Relaxed point defects in Y2SiSeO4 (Pbcm)

Each is one defect in a periodic cell, named by the atoms that it adds and removes. Nearby atoms may have rearranged, and its site needn't be the most stable one. Unless it was free, the lattice is the bulk crystal's, which may come from another functional.

Y in place of one Se atom (O64Se15Si16Y33, charge -3), loosely relaxed in r2SCAN:
128
Lattice="0 6.9429 -10.7948 0 6.9429 10.7948 12.02 6.9429 0" pbc="T T T"
Y 3.55 8.592 -10.136
Y 0.548 7.052 -8.103
Y 5.432 10.645 -8.102
Se 9.403 12.887 -8.102
O 5.79 8.739 -6.734
O 6.397 12.301 -6.662
O 11.137 15.209 -6.696
O 0.296 5.185 -6.638
Y 3.552 8.595 -6.052
O 1.501 7.478 -5.874
Si 0.601 8.959 -5.911
O 4.451 10.901 -5.75
O 10.335 10.859 -5.674
O 7.716 14.389 -5.685
Si 6.708 8.669 -5.384
Si 5.379 12.165 -5.386
Y 2.307 5.36 -5.327
O 1.939 10.007 -5.309
Si 11.336 12.093 -5.324
Y 8.385 12.166 -5.342
O 4.35 6.502 -5.098
O 7.684 9.941 -5.071
Y 9.699 15.659 -5.131
O 10.365 13.329 -4.891
O 11.817 15.819 -4.328
O 5.756 8.578 -4.076
O 6.368 12.105 -4.071
O 0.335 5.067 -4.038
Se 3.532 4.255 -2.778
Y 5.194 6.775 -2.771
Se 8.615 7.771 -2.789
Y 0.869 10.098 -2.83
Se 2.429 7.612 -2.715
Y 6.771 10.219 -2.712
Y 11.308 13.609 -2.654
Y 0.861 3.158 -2.587
Se 3.537 11.203 -2.63
Se 9.47 11.234 -2.616
Y 5.193 13.718 -2.635
Se 8.616 14.709 -2.617
O 0.335 12.007 -1.374
O 0.331 5.029 -1.267
O 6.369 5.163 -1.338
O 5.695 8.596 -1.341
O 6.314 12.114 -1.284
O 5.76 15.521 -1.333
O 11.73 15.54 -1.322
O 11.821 8.889 -1.076
O 10.368 6.387 -0.522
O 4.404 6.48 -0.386
O 1.687 9.962 -0.367
O 7.618 9.95 -0.409
Y 9.701 8.72 -0.283
O 4.351 13.446 -0.308
O 10.451 13.369 -0.311
O 7.685 16.885 -0.336
Y 2.437 5.294 -0.24
O 1.945 3.069 -0.072
Y 8.387 5.226 -0.068
Y 3.665 8.753 -0.057
Y 2.307 12.305 -0.086
Si 11.337 19.036 -0.088
Si 5.382 5.222 -0.023
Si 0.714 8.709 -0.022
Si 6.69 8.666 -0.027
Y 8.385 12.14 0.016
Si 5.326 12.185 0.025
Si 6.709 15.613 -0.024
Y 9.695 15.589 0.005
Si 11.401 12.089 0.089
O 4.457 3.957 0.343
O 7.72 7.449 0.278
O 1.717 7.478 0.34
O 7.712 14.365 0.329
O 10.334 17.803 0.263
O 4.357 10.933 0.387
O 10.339 10.894 0.41
Si 0.601 2.018 0.507
O 1.498 14.421 0.465
O 5.641 8.688 1.235
O 0.296 12.127 1.227
O 0.467 5.349 1.284
O 6.4 5.36 1.254
O 11.133 8.267 1.288
O 6.345 12.262 1.302
O 5.791 15.681 1.327
O 11.733 15.718 1.277
Y 1.751 3.67 2.687
Se 3.459 5.963 2.692
Y 0.862 7.16 2.693
Y 6.838 7.154 2.694
Se 2.61 9.536 2.695
Se 8.146 9.682 2.697
Y 10.871 10.072 2.693
Y 5.277 10.605 2.694
Se 9.509 12.973 2.694
Se 3.467 13.157 2.695
Y 6.894 14.091 2.694
Se 8.634 16.43 2.693
Y 11.243 17.546 2.692
O 0.468 5.344 4.1
O 6.344 12.261 4.085
O 11.732 15.716 4.107
O 5.638 8.687 4.153
O 1.715 7.476 5.048
O 4.355 10.934 5
O 10.339 10.889 4.977
O 7.71 14.363 5.057
Si 11.401 12.087 5.295
Si 0.712 8.706 5.408
Si 6.688 8.664 5.415
Y 3.664 8.753 5.444
Y 8.384 12.137 5.369
Si 5.325 12.185 5.363
Y 9.693 15.586 5.379
Y 2.435 5.294 5.628
O 10.45 13.367 5.693
O 4.402 6.481 5.773
O 7.616 9.947 5.798
O 1.683 9.96 5.755
O 0.329 5.03 6.652
O 5.693 8.595 6.729
O 6.313 12.113 6.671
O 11.727 15.537 6.707
Se 9.468 11.235 8
Y 11.303 13.603 8.035
Se 2.425 7.612 8.103
Y 6.772 10.22 8.1

Y in place of one Se atom (O64Se15Si16Y33, charge +2, atomic moments summing to 0.8 μB), loosely relaxed in r2SCAN:
128
Lattice="0 6.9429 -10.7948 0 6.9429 10.7948 12.02 6.9429 0" pbc="T T T"
Y 0.659 7.05 -8.104
Y 5.359 10.576 -8.104
Se 9.523 13.079 -8.104
O 11.716 15.797 -6.801
O 0.332 5.22 -6.702
O 5.738 8.716 -6.713
O 6.347 12.266 -6.698
O 1.623 7.412 -5.8
O 4.4 10.873 -5.73
O 10.349 10.917 -5.733
O 7.708 14.378 -5.714
Y 3.717 8.616 -5.577
O 1.801 9.97 -5.649
Si 0.718 8.733 -5.526
Y 2.358 5.211 -5.429
Si 6.714 8.673 -5.393
Si 5.348 12.147 -5.405
Y 8.375 12.176 -5.38
Si 11.349 12.158 -5.408
Y 9.664 15.649 -5.341
O 4.346 6.437 -5.06
O 7.666 9.947 -5.052
O 10.425 13.455 -5.056
O 11.809 15.712 -4.183
O 0.338 5.141 -4.115
O 5.696 8.579 -4.117
O 6.335 12.099 -4.095
Y 0.725 3.272 -2.823
Se 3.44 4.273 -2.721
Y 5.196 6.741 -2.728
Se 2.475 7.787 -2.739
Se 8.618 7.817 -2.721
Y 6.794 10.206 -2.724
Se 3.44 11.217 -2.691
Se 9.505 11.289 -2.719
Y 5.196 13.685 -2.685
Y 11.291 13.69 -2.702
Se 8.618 14.759 -2.691
Y 0.725 10.215 -2.59
O 0.335 5.01 -1.289
O 6.335 5.156 -1.318
O 5.693 8.588 -1.334
O 0.338 12.083 -1.297
O 6.317 12.076 -1.324
O 5.696 15.522 -1.295
O 11.698 15.555 -1.284
O 11.81 8.77 -1.229
O 10.425 6.512 -0.356
O 7.654 9.937 -0.386
O 4.346 13.38 -0.352
O 10.438 13.397 -0.363
O 7.666 16.89 -0.361
O 4.353 6.462 -0.339
O 1.651 9.925 -0.314
Y 2.389 5.288 -0.219
Y 9.664 8.707 -0.073
Y 8.358 12.197 -0.105
Si 5.348 5.203 -0.007
Y 8.375 5.233 -0.032
Si 0.676 8.667 0.024
Y 3.667 8.706 -0.049
Si 6.692 8.665 -0.031
Si 5.34 12.136 -0.005
Si 11.346 12.097 0.003
Y 2.358 12.154 0.017
Si 6.714 15.616 -0.019
Y 9.674 15.629 -0.001
Si 11.349 19.101 -0.005
Si 0.718 1.79 0.113
O 1.801 3.027 0.237
Y 3.717 15.559 0.166
O 4.401 3.929 0.318
O 1.632 7.391 0.342
O 7.708 7.436 0.302
O 4.364 10.882 0.346
O 10.27 10.914 0.341
O 7.708 14.371 0.311
O 10.348 17.86 0.32
O 1.623 14.355 0.387
O 0.307 5.171 1.32
O 6.347 5.323 1.286
O 5.678 8.698 1.259
O 0.332 12.163 1.289
O 6.354 12.228 1.275
O 5.738 15.658 1.301
O 11.689 15.697 1.309
O 11.716 8.855 1.389
Y 1.67 3.401 2.691
Se 3.26 5.71 2.691
Y 0.731 7.102 2.692
Y 6.835 7.138 2.691
Se 2.653 9.385 2.691
Se 8.339 9.564 2.691
Y 5.271 10.578 2.691
Y 10.727 10.707 2.691
Se 3.456 13.057 2.691
Se 9.485 13.162 2.694
Y 6.816 14.066 2.692
Se 8.529 16.541 2.692
Y 11.19 17.556 2.691
O 0.307 5.17 4.062
O 5.678 8.698 4.123
O 6.354 12.228 4.107
O 11.69 15.697 4.074
O 1.631 7.391 5.041
O 4.364 10.882 5.036
O 10.27 10.913 5.042
O 7.707 14.371 5.073
Si 0.676 8.667 5.359
Y 3.667 8.706 5.431
Si 6.692 8.665 5.413
Si 5.34 12.136 5.387
Si 11.346 12.097 5.38
Y 9.673 15.629 5.382
Y 8.358 12.196 5.487
Y 2.389 5.288 5.602
O 4.353 6.463 5.721
O 1.651 9.925 5.698
O 10.439 13.396 5.746
O 7.653 9.936 5.769
O 0.335 5.01 6.671
O 5.693 8.588 6.717
O 6.317 12.076 6.706
O 11.697 15.554 6.667
Se 2.476 7.788 8.121
Y 6.794 10.205 8.107
Se 9.504 11.29 8.102
Y 11.291 13.689 8.084

Y in place of one Se atom (O64Se15Si16Y33, charge +4, atomic moments summing to 0.6 μB), loosely relaxed in r2SCAN:
128
Lattice="0 6.9429 -10.7948 0 6.9429 10.7948 12.02 6.9429 0" pbc="T T T"
Y 0.552 6.976 -8.104
Y 5.478 10.571 -8.104
Se 9.557 13.105 -8.103
O 11.807 15.872 -6.861
O 0.317 5.22 -6.698
O 5.7 8.704 -6.69
O 6.369 12.272 -6.713
O 1.639 7.446 -5.834
O 4.431 10.866 -5.765
O 1.851 9.984 -5.701
O 10.339 10.922 -5.728
O 7.717 14.393 -5.715
Si 0.741 8.764 -5.541
Y 2.356 5.223 -5.433
Y 3.743 8.66 -5.357
Si 6.715 8.669 -5.395
Si 5.365 12.146 -5.422
Y 8.382 12.189 -5.364
Si 11.341 12.16 -5.393
Y 9.646 15.678 -5.211
O 4.334 6.442 -5.032
O 7.661 9.945 -5.049
O 10.43 13.464 -5.034
O 11.829 15.741 -4.207
O 0.346 5.141 -4.114
O 5.715 8.567 -4.096
O 6.347 12.095 -4.107
Y 0.714 3.264 -2.838
Se 3.461 4.203 -2.686
Y 5.227 6.716 -2.696
Se 2.471 7.747 -2.723
Se 8.606 7.763 -2.743
Y 6.793 10.199 -2.718
Se 3.462 11.148 -2.725
Se 9.531 11.237 -2.7
Y 5.228 13.659 -2.717
Y 11.304 13.656 -2.672
Se 8.605 14.705 -2.669
Y 0.714 10.206 -2.574
O 0.342 4.987 -1.27
O 6.347 5.153 -1.306
O 5.689 8.583 -1.331
O 0.347 12.084 -1.298
O 6.315 12.076 -1.326
O 5.715 15.51 -1.317
O 11.695 15.54 -1.283
O 11.83 8.798 -1.207
O 10.43 6.521 -0.378
O 7.644 9.938 -0.409
O 4.334 13.385 -0.38
O 7.661 16.889 -0.363
Y 2.402 5.304 -0.251
O 4.366 6.459 -0.322
O 1.645 9.919 -0.316
O 10.455 13.379 -0.344
Y 9.646 8.736 -0.202
Y 8.353 12.205 -0.106
Y 3.743 15.603 -0.056
Si 5.365 5.203 0.009
Y 8.383 5.247 -0.048
Si 0.669 8.663 0.03
Y 3.667 8.718 -0.044
Si 6.686 8.668 -0.026
Si 5.331 12.148 -0.011
Si 11.35 12.071 0.022
Y 2.356 12.166 0.021
Si 6.715 15.612 -0.017
Y 9.668 15.633 -0.012
Si 11.341 19.102 -0.019
Si 0.741 1.821 0.128
O 1.85 3.041 0.289
O 7.718 7.451 0.304
O 7.709 14.373 0.324
O 10.338 17.866 0.316
O 4.432 3.923 0.352
O 1.612 7.378 0.362
O 4.346 10.903 0.354
O 10.26 10.898 0.356
O 1.639 14.389 0.421
O 6.369 5.33 1.3
O 5.668 8.702 1.26
O 0.317 12.162 1.285
O 6.334 12.243 1.276
O 5.7 15.646 1.278
O 11.674 15.702 1.31
O 0.311 5.114 1.351
O 11.805 8.928 1.447
Y 1.597 3.538 2.691
Se 3.253 5.658 2.691
Y 0.697 7.123 2.692
Y 6.857 7.156 2.691
Se 2.647 9.384 2.692
Se 8.251 9.618 2.692
Y 5.26 10.586 2.691
Y 10.606 10.654 2.691
Se 3.372 13.148 2.692
Se 9.494 13.172 2.692
Y 6.798 14.061 2.692
Se 8.484 16.559 2.691
Y 11.16 17.548 2.691
O 0.311 5.113 4.031
O 5.668 8.702 4.123
O 6.334 12.243 4.106
O 11.674 15.702 4.073
O 1.612 7.378 5.021
O 4.346 10.902 5.029
O 10.26 10.897 5.026
O 7.708 14.373 5.06
Si 0.669 8.663 5.354
Y 3.667 8.718 5.426
Si 6.685 8.668 5.409
Si 5.331 12.148 5.394
Si 11.351 12.07 5.36
Y 9.668 15.632 5.394
Y 8.353 12.204 5.489
Y 2.402 5.303 5.633
O 4.367 6.459 5.704
O 1.645 9.919 5.699
O 10.455 13.378 5.727
O 7.644 9.938 5.792
O 0.342 4.986 6.652
O 5.688 8.583 6.714
O 6.315 12.076 6.709
O 11.695 15.54 6.667
Se 2.472 7.746 8.104
Y 6.794 10.199 8.101
Se 9.53 11.239 8.084
Y 11.303 13.655 8.053

Y in place of one Se atom (O64Se15Si16Y33, charge -2, atomic moments summing to 0.7 μB), loosely relaxed in r2SCAN:
128
Lattice="0 6.9429 -10.7948 0 6.9429 10.7948 12.02 6.9429 0" pbc="T T T"
O 1.584 7.539 -10.299
Y 0.583 7.077 -8.102
Y 5.33 10.592 -8.102
Se 9.388 12.882 -8.103
O 5.755 8.742 -6.722
O 6.37 12.262 -6.675
O 11.169 15.204 -6.686
O 0.29 5.222 -6.65
O 1.585 7.539 -5.904
Si 0.607 8.951 -5.887
O 4.417 10.906 -5.719
O 10.35 10.859 -5.686
O 7.7 14.366 -5.686
Y 3.632 8.662 -5.644
Y 2.322 5.323 -5.39
Si 6.712 8.667 -5.398
Y 8.381 12.15 -5.369
Si 5.373 12.162 -5.384
Si 11.335 12.108 -5.331
O 1.887 10.042 -5.243
Y 9.691 15.642 -5.155
O 4.357 6.478 -5.079
O 7.688 9.93 -5.069
O 10.346 13.329 -4.896
O 11.818 15.786 -4.32
O 0.343 5.101 -4.054
O 5.706 8.596 -4.116
O 6.37 12.087 -4.078
Se 3.524 4.283 -2.784
Y 5.237 6.754 -2.751
Se 8.586 7.767 -2.793
Y 0.837 10.131 -2.823
Se 2.494 7.696 -2.747
Y 6.793 10.217 -2.705
Y 11.287 13.625 -2.668
Y 5.236 13.697 -2.657
Y 0.834 3.191 -2.59
Se 3.526 11.226 -2.625
Se 9.483 11.231 -2.616
Se 8.586 14.711 -2.616
O 0.344 12.042 -1.356
O 0.325 5.076 -1.282
O 6.371 5.145 -1.331
O 5.702 8.598 -1.346
O 6.332 12.097 -1.287
O 5.706 15.539 -1.292
O 11.73 15.538 -1.33
O 11.822 8.853 -1.085
O 10.348 6.387 -0.516
O 4.409 6.484 -0.392
O 7.628 9.935 -0.397
O 1.678 9.969 -0.367
Y 2.427 5.321 -0.255
Y 9.693 8.701 -0.257
O 4.358 13.421 -0.328
O 10.436 13.373 -0.301
O 7.688 16.874 -0.339
O 1.891 3.103 -0.146
Y 3.67 8.752 -0.071
Si 11.336 19.051 -0.08
Si 5.375 5.218 -0.024
Y 8.382 5.21 -0.04
Si 0.71 8.712 -0.029
Si 6.69 8.655 -0.023
Y 8.39 12.122 0.033
Si 5.335 12.166 0.014
Y 2.322 12.266 -0.02
Si 6.713 15.611 -0.009
Y 9.693 15.584 0.007
Si 11.404 12.105 0.083
Y 3.633 15.605 0.24
O 4.421 3.962 0.312
O 7.703 7.425 0.278
O 1.716 7.479 0.307
O 7.697 14.355 0.339
O 10.349 17.804 0.276
O 4.362 10.915 0.368
O 10.373 10.884 0.409
Si 0.607 2.009 0.482
O 5.639 8.684 1.236
O 0.29 12.164 1.239
O 0.477 5.341 1.28
O 6.373 5.321 1.266
O 11.166 8.261 1.277
O 6.343 12.242 1.299
O 5.756 15.683 1.315
O 11.732 15.709 1.275
Y 1.741 3.665 2.688
Se 3.447 5.968 2.693
Y 6.82 7.134 2.694
Y 0.852 7.17 2.693
Se 2.604 9.506 2.695
Se 8.17 9.643 2.696
Y 10.881 10.088 2.693
Y 5.262 10.594 2.694
Se 9.502 12.963 2.694
Se 3.444 13.067 2.693
Y 6.85 14.074 2.694
Se 8.615 16.413 2.693
Y 11.235 17.549 2.693
O 0.478 5.338 4.105
O 6.342 12.241 4.087
O 11.732 15.707 4.111
O 5.637 8.685 4.152
O 4.36 10.915 5.019
O 10.374 10.882 4.978
O 7.696 14.354 5.047
O 1.716 7.477 5.082
Si 11.404 12.104 5.301
Si 0.708 8.71 5.416
Si 6.688 8.654 5.411
Y 8.389 12.12 5.353
Si 5.334 12.166 5.372
Y 9.692 15.582 5.377
Y 3.669 8.753 5.459
Y 2.427 5.32 5.642
O 10.436 13.371 5.685
O 4.408 6.485 5.779
O 7.627 9.934 5.786
O 1.675 9.969 5.754
O 0.325 5.076 6.667
O 5.701 8.597 6.734
O 6.332 12.096 6.673
O 11.728 15.536 6.716
Se 9.483 11.23 8.001
Se 2.493 7.7 8.137
Y 6.793 10.217 8.092
Y 11.284 13.62 8.051

Y in place of one Se atom (O64Se15Si16Y33, charge -4, atomic moments summing to 0.8 μB), loosely relaxed in r2SCAN:
128
Lattice="0 6.9429 -10.7948 0 6.9429 10.7948 12.02 6.9429 0" pbc="T T T"
Y 0.557 7.08 -8.098
Y 5.4 10.637 -8.116
Se 9.393 12.893 -8.1
O 0.298 5.183 -6.651
O 5.773 8.726 -6.744
O 6.382 12.296 -6.66
O 11.231 15.277 -6.693
Y 3.487 8.685 -6.162
O 1.52 7.459 -5.862
Si 0.668 8.965 -5.758
O 10.341 10.849 -5.683
O 4.498 10.854 -5.709
O 7.71 14.378 -5.688
Si 6.686 8.666 -5.388
Si 5.375 12.158 -5.371
Y 8.38 12.154 -5.356
Y 2.321 5.349 -5.342
Si 11.338 12.09 -5.337
Y 9.696 15.639 -5.184
O 4.344 6.501 -5.097
O 7.669 9.938 -5.086
O 10.353 13.323 -4.935
O 1.944 9.786 -4.782
O 11.747 15.692 -4.233
O 0.336 5.079 -4.054
O 5.764 8.573 -4.061
O 6.378 12.117 -4.066
Se 3.553 4.243 -2.796
Y 5.188 6.774 -2.782
Se 8.623 7.781 -2.789
Y 0.905 10.074 -2.811
Y 6.764 10.223 -2.714
Y 11.322 13.668 -2.699
Y 0.856 3.165 -2.578
Se 2.41 7.505 -2.586
Se 3.571 11.208 -2.575
Se 9.458 11.254 -2.64
Y 5.179 13.703 -2.638
Se 8.606 14.729 -2.633
O 6.376 5.164 -1.35
O 0.339 12.026 -1.373
O 0.307 5.05 -1.294
O 5.698 8.603 -1.34
O 6.328 12.117 -1.272
O 5.748 15.531 -1.329
O 11.732 15.539 -1.289
O 11.811 8.899 -1.069
O 10.368 6.395 -0.522
O 4.428 6.495 -0.393
O 1.683 9.983 -0.35
O 7.624 9.951 -0.404
Y 2.425 5.371 -0.319
Y 9.705 8.726 -0.269
O 4.366 13.449 -0.302
O 10.423 13.381 -0.326
O 7.69 16.89 -0.343
O 1.931 3.113 -0.107
Y 8.39 5.234 -0.084
Y 3.671 8.778 -0.055
Y 2.307 12.335 -0.093
Si 11.342 19.049 -0.087
Si 5.386 5.226 -0.036
Si 0.716 8.729 0.005
Si 6.694 8.668 -0.028
Si 5.333 12.184 0.031
Y 8.383 12.154 0.003
Si 6.713 15.621 -0.028
Y 9.698 15.595 -0.003
Si 11.388 12.109 0.066
O 4.459 3.961 0.31
O 7.716 7.447 0.273
O 7.712 14.372 0.324
O 10.34 17.812 0.258
O 1.732 7.517 0.387
O 4.369 10.937 0.418
O 10.329 10.914 0.402
O 1.502 14.44 0.441
Si 0.596 2.037 0.514
Y 3.571 15.577 0.502
O 6.405 5.348 1.243
O 0.453 5.409 1.249
O 5.649 8.697 1.238
O 0.293 12.146 1.233
O 11.126 8.271 1.3
O 6.353 12.264 1.307
O 5.789 15.689 1.315
O 11.728 15.731 1.298
Y 1.801 3.713 2.525
Se 3.502 6.013 2.66
Y 6.827 7.146 2.689
Y 0.881 7.169 2.702
Se 2.611 9.551 2.716
Se 8.171 9.651 2.705
Y 10.906 10.103 2.697
Y 5.279 10.606 2.704
Se 9.483 12.97 2.692
Se 3.462 13.162 2.685
Y 6.88 14.091 2.691
Se 8.622 16.427 2.69
Y 11.24 17.55 2.698
O 0.415 5.345 4.046
O 5.634 8.672 4.147
O 6.336 12.26 4.083
O 11.733 15.706 4.117
O 4.363 10.92 5.003
O 10.332 10.885 4.98
O 1.706 7.441 5.064
O 7.697 14.364 5.054
Si 11.396 12.087 5.283
Si 0.713 8.678 5.419
Y 3.648 8.693 5.443
Si 6.681 8.652 5.412
Y 8.376 12.133 5.36
Si 5.318 12.185 5.365
Y 9.686 15.58 5.377
Y 2.427 5.072 5.467
O 10.437 13.363 5.688
O 4.363 6.439 5.781
O 1.682 9.936 5.769
O 7.603 9.94 5.789
O 0.326 5.022 6.629
O 5.685 8.573 6.722
O 6.318 12.114 6.665
O 11.724 15.521 6.716
Se 9.452 11.25 8.002
Y 11.316 13.592 8.021
Y 6.764 10.219 8.086
Se 2.468 7.69 8.169

Y in place of one Si atom (O64Se16Si15Y33, charge -1), relaxed in r2SCAN:
128
Lattice="0 6.9429 -10.7948 0 6.9429 10.7948 12.02 6.9429 0" pbc="T T T"
Se 2.464 9.583 -8.135
Y 5.207 10.638 -8.116
Se 9.424 12.982 -8.073
Y 0.777 7.124 -8.033
O 0.328 5.267 -6.691
O 5.674 8.782 -6.716
O 6.307 12.225 -6.691
O 11.681 15.689 -6.606
O 4.324 10.899 -5.752
O 1.659 7.42 -5.709
O 10.368 10.891 -5.742
O 7.668 14.355 -5.711
Y 2.391 5.208 -5.392
Y 3.654 8.671 -5.409
Si 6.677 8.699 -5.42
Y 8.354 12.15 -5.4
Si 5.305 12.151 -5.397
Si 11.341 12.151 -5.4
Y 9.659 15.624 -5.353
Si 0.679 8.672 -5.339
O 4.403 6.483 -5.055
O 7.668 9.944 -5.085
O 10.366 13.409 -5.057
O 1.666 9.928 -5.027
O 0.325 5.149 -4.107
O 5.667 8.647 -4.129
O 6.308 12.077 -4.104
O 11.706 15.55 -4.039
Y 0.766 3.293 -2.765
Se 3.552 4.371 -2.806
Y 5.28 6.759 -2.72
Se 2.562 7.806 -2.681
Se 8.421 7.759 -2.745
Y 0.795 10.248 -2.667
Y 6.788 10.218 -2.707
Se 3.479 11.283 -2.683
Se 9.425 11.313 -2.727
Y 5.202 13.664 -2.676
Y 11.224 13.683 -2.687
Se 8.562 14.777 -2.684
O 11.333 8.748 -1.604
O 0.3 5.146 -1.328
O 6.376 5.141 -1.297
O 5.671 8.633 -1.3
O 0.345 12.108 -1.289
O 6.366 12.066 -1.306
O 5.709 15.552 -1.299
O 11.692 15.551 -1.294
O 1.955 3.186 -0.591
O 4.408 6.477 -0.356
O 10.399 6.491 -0.33
O 1.651 9.931 -0.343
O 7.648 9.937 -0.332
O 4.425 13.396 -0.345
O 10.369 13.397 -0.331
O 7.681 16.883 -0.332
Y 2.411 5.237 -0.114
Y 0.662 1.711 -0.019
Si 5.378 5.22 -0.002
Y 8.387 5.212 0.004
Si 0.675 8.678 -0.002
Y 3.657 8.676 -0.002
Si 6.667 8.679 0
Y 9.601 8.681 -0.001
Si 5.381 12.135 0.002
Y 8.387 12.149 -0.004
Si 11.361 12.142 -0.001
Y 3.717 15.621 0.004
Si 6.708 15.623 0.001
Y 9.673 15.622 0
Si 11.363 19.101 -0.003
Y 2.416 12.115 0.113
O 4.421 3.961 0.347
O 1.65 7.425 0.343
O 7.649 7.421 0.331
O 10.392 10.87 0.326
O 7.68 14.362 0.332
O 10.37 17.848 0.326
O 4.41 10.878 0.356
O 1.975 14.162 0.611
O 0.343 5.249 1.285
O 6.365 5.291 1.305
O 5.672 8.724 1.3
O 0.302 12.211 1.324
O 6.379 12.215 1.298
O 5.71 15.694 1.301
O 11.693 15.696 1.291
O 11.352 8.615 1.586
Se 3.477 6.076 2.683
Y 0.79 7.109 2.664
Y 6.791 7.14 2.707
Se 2.562 9.556 2.679
Se 8.427 9.599 2.744
Y 11.158 10.545 2.723
Y 5.286 10.596 2.719
Se 9.483 13.011 2.693
Y 6.79 14.075 2.702
Se 8.563 16.469 2.684
Y 11.222 17.564 2.683
Se 3.56 12.978 2.813
O 11.708 15.695 4.033
O 0.317 5.273 4.101
O 5.668 8.711 4.129
O 6.372 12.21 4.11
O 1.667 7.43 5.026
O 7.642 14.379 5.017
O 4.401 10.872 5.059
O 10.349 10.893 5.07
Si 0.678 8.685 5.335
Y 9.658 15.617 5.341
Y 2.334 5.207 5.398
Y 3.653 8.687 5.41
Si 6.677 8.657 5.422
Si 5.353 12.149 5.398
Y 8.363 12.148 5.396
Si 11.336 12.149 5.395
O 1.657 9.938 5.706
O 10.348 13.405 5.722
O 4.323 6.46 5.753
O 7.644 9.92 5.778
O 11.675 15.555 6.599
O 0.315 5.14 6.69
O 5.674 8.575 6.717
O 6.371 12.087 6.686
Se 2.453 7.779 8.147
Y 6.787 10.224 8.094
Se 9.483 11.288 8.101
Y 11.151 13.753 8.06

Y in place of one Si atom (O64Se16Si15Y33, charge -2, atomic moments summing to 0.7 μB), loosely relaxed in r2SCAN:
128
Lattice="0 6.9429 -10.7948 0 6.9429 10.7948 12.02 6.9429 0" pbc="T T T"
Y 0.853 7.152 -8.055
Se 2.516 9.615 -8.058
Y 5.217 10.641 -8.098
Se 9.417 12.98 -8.074
O 0.334 5.278 -6.704
O 5.683 8.78 -6.71
O 6.309 12.237 -6.685
O 11.698 15.683 -6.63
O 1.669 7.411 -5.711
O 4.345 10.899 -5.734
O 10.376 10.896 -5.747
O 7.673 14.357 -5.707
Y 2.395 5.2 -5.371
Si 0.685 8.661 -5.354
Y 3.664 8.664 -5.416
Si 6.683 8.697 -5.412
Y 8.357 12.149 -5.408
Si 5.311 12.161 -5.385
Si 11.345 12.162 -5.415
Y 9.663 15.628 -5.379
O 7.67 9.946 -5.081
O 10.364 13.415 -5.071
O 4.411 6.475 -5.026
O 1.669 9.913 -5.023
O 0.319 5.159 -4.113
O 5.667 8.651 -4.126
O 6.317 12.092 -4.097
O 11.703 15.533 -4.06
Se 3.528 4.37 -2.77
Y 0.708 3.309 -2.744
Y 5.285 6.762 -2.713
Se 2.564 7.8 -2.685
Se 8.413 7.761 -2.742
Y 0.804 10.21 -2.696
Y 6.791 10.219 -2.704
Se 3.475 11.293 -2.698
Se 9.403 11.352 -2.742
Y 5.206 13.681 -2.666
Y 11.21 13.688 -2.69
Se 8.564 14.795 -2.68
O 11.224 8.882 -1.647
O 6.359 5.142 -1.289
O 0.286 5.155 -1.327
O 5.663 8.64 -1.292
O 0.276 11.906 -1.32
O 6.356 12.065 -1.303
O 11.7 15.549 -1.296
O 5.705 15.569 -1.291
O 1.886 3.125 -0.538
O 4.429 13.408 -0.358
O 4.388 6.479 -0.35
O 10.389 6.487 -0.342
O 1.688 9.906 -0.328
O 7.642 9.95 -0.333
O 10.366 13.414 -0.336
O 7.676 16.893 -0.319
Y 0.642 1.473 -0.179
Y 2.383 5.188 -0.093
Si 5.363 5.23 0.007
Y 8.378 5.234 -0.009
Si 0.684 8.675 -0.003
Y 3.651 8.675 0.015
Si 6.667 8.69 0.001
Y 9.612 8.716 -0.02
Si 5.365 12.137 0.003
Si 11.344 12.148 -0.001
Y 2.388 12.165 0.012
Y 8.374 12.167 -0.007
Si 6.7 15.635 0.01
Y 9.671 15.641 0
Y 3.69 15.655 0.031
Si 11.353 19.089 -0.021
O 1.642 7.408 0.35
O 7.644 7.433 0.334
O 4.383 10.89 0.35
O 10.349 10.904 0.336
O 7.673 14.373 0.334
O 4.406 3.972 0.363
O 10.339 17.863 0.366
O 2.101 14.189 0.737
O 0.333 5.252 1.281
O 6.357 5.301 1.308
O 5.675 8.741 1.304
O 0.318 12.235 1.287
O 6.366 12.216 1.298
O 5.709 15.704 1.315
O 11.697 15.709 1.286
O 11.416 8.606 1.521
Se 3.483 6.087 2.687
Y 0.787 7.114 2.665
Y 6.8 7.148 2.705
Se 2.568 9.541 2.702
Se 8.455 9.583 2.742
Y 11.204 10.518 2.672
Y 5.278 10.597 2.726
Se 9.468 12.994 2.677
Y 6.79 14.072 2.71
Se 8.569 16.457 2.698
Y 11.224 17.578 2.679
Se 3.589 12.955 2.859
O 11.717 15.703 4.031
O 0.323 5.265 4.079
O 5.676 8.713 4.13
O 6.379 12.198 4.122
O 1.665 7.423 5.034
O 7.642 14.375 5.023
O 4.408 10.86 5.094
O 10.359 10.883 5.06
Si 0.683 8.685 5.337
Y 2.334 5.185 5.363
Y 3.657 8.679 5.413
Si 6.684 8.66 5.423
Si 5.359 12.142 5.408
Si 11.34 12.148 5.377
Y 8.375 12.151 5.406
Y 9.668 15.607 5.364
O 1.662 9.934 5.716
O 10.346 13.404 5.657
O 4.321 6.464 5.756
O 7.651 9.922 5.771
O 11.678 15.554 6.595
O 0.324 5.13 6.665
O 5.684 8.578 6.72
O 6.371 12.08 6.7
Y 6.795 10.23 8.099
Se 9.458 11.299 8.096
Y 11.214 13.754 8.124
Se 2.451 7.782 8.158
